Relaxed structures: LaOI on BiTeI

In the stack, the two sheets are strained by up to about 3% to share a cell.

The stack (Bi12I34La22O22Te12), relaxed in r2SCAN+rVV10:
102
Lattice="13.0768 0 0 -4.1407 14.7475 0 0 0 27.7597" pbc="T T F"
Te 0.052 2.477 6.975
Te 4.41 2.475 6.975
Te 8.766 2.478 6.973
Te 2.286 6.167 6.976
Te 6.645 6.164 6.977
Te 11.001 6.17 6.975
Te 0.157 9.855 6.977
Te 4.517 9.855 6.979
Te 8.874 9.851 6.98
Te -1.969 13.535 6.978
Te 2.388 13.538 6.976
Te 6.752 13.538 6.978
Bi 4.362 0 8.712
Bi 2.232 3.683 8.71
Bi 6.592 3.686 8.708
Bi 10.946 3.683 8.703
Bi 0.106 7.372 8.709
Bi 4.465 7.37 8.715
Bi 8.827 7.373 8.713
Bi -2.013 11.061 8.716
Bi 2.343 11.06 8.713
Bi 6.702 11.058 8.717
Bi -4.14 14.744 8.71
Bi 4.575 14.745 8.708
I 2.183 1.221 10.821
I 6.533 1.201 10.811
I 10.894 1.218 10.789
I 0.071 4.898 10.785
I 4.427 4.905 10.818
I 8.781 4.884 10.809
I -2.059 8.576 10.829
I 2.308 8.582 10.814
I 6.661 8.587 10.834
I 0.162 12.267 10.83
I 4.522 12.276 10.817
I 8.886 12.277 10.837
I 11.425 0.833 14.644
I 7.484 2.192 14.62
I 3.524 3.514 14.611
I -0.423 4.86 14.645
I 8.718 6.216 14.62
I 4.772 7.541 14.602
I 0.825 8.887 14.613
I 9.967 10.229 14.608
I 6.035 11.561 14.612
I 2.09 12.91 14.604
I -1.858 14.237 14.61
La 4.878 0.839 16.501
La 0.935 2.18 16.507
La 10.067 3.521 16.506
La 6.125 4.864 16.503
La 2.184 6.2 16.5
La -1.763 7.545 16.491
La 7.372 8.885 16.5
La 3.431 10.226 16.501
La -0.513 11.566 16.5
La 8.623 12.905 16.502
La 4.679 14.246 16.503
O 0.312 0.169 17.673
O 6.849 0.17 17.674
O 2.907 1.509 17.673
O 9.444 1.51 17.671
O 5.502 2.851 17.67
O 12.041 2.851 17.68
O 1.56 4.194 17.67
O 8.097 4.194 17.675
O 4.154 5.533 17.676
O 10.692 5.536 17.668
O 0.208 6.875 17.669
O 6.748 6.874 17.671
O 2.805 8.215 17.669
O 9.347 8.214 17.67
O -1.139 9.552 17.664
O 5.4 9.555 17.675
O 1.459 10.896 17.673
O 7.998 10.894 17.671
O -2.483 12.234 17.676
O 4.055 12.235 17.67
O 0.114 13.578 17.67
O 6.651 13.577 17.677
La 11.416 0.84 18.843
La 7.472 2.182 18.842
La 3.528 3.524 18.84
La -0.414 4.866 18.839
La 8.726 6.206 18.841
La 4.777 7.548 18.846
La 0.83 8.882 18.837
La 9.971 10.221 18.84
La 6.028 11.566 18.843
La 2.085 12.902 18.843
La -1.859 14.247 18.843
I 4.877 0.84 20.732
I 0.934 2.181 20.733
I 10.068 3.522 20.732
I 6.126 4.863 20.733
I 2.182 6.203 20.732
I -1.761 7.544 20.735
I 7.374 8.885 20.733
I 3.43 10.225 20.732
I -0.512 11.566 20.732
I 8.622 12.907 20.733
I 4.679 14.247 20.732
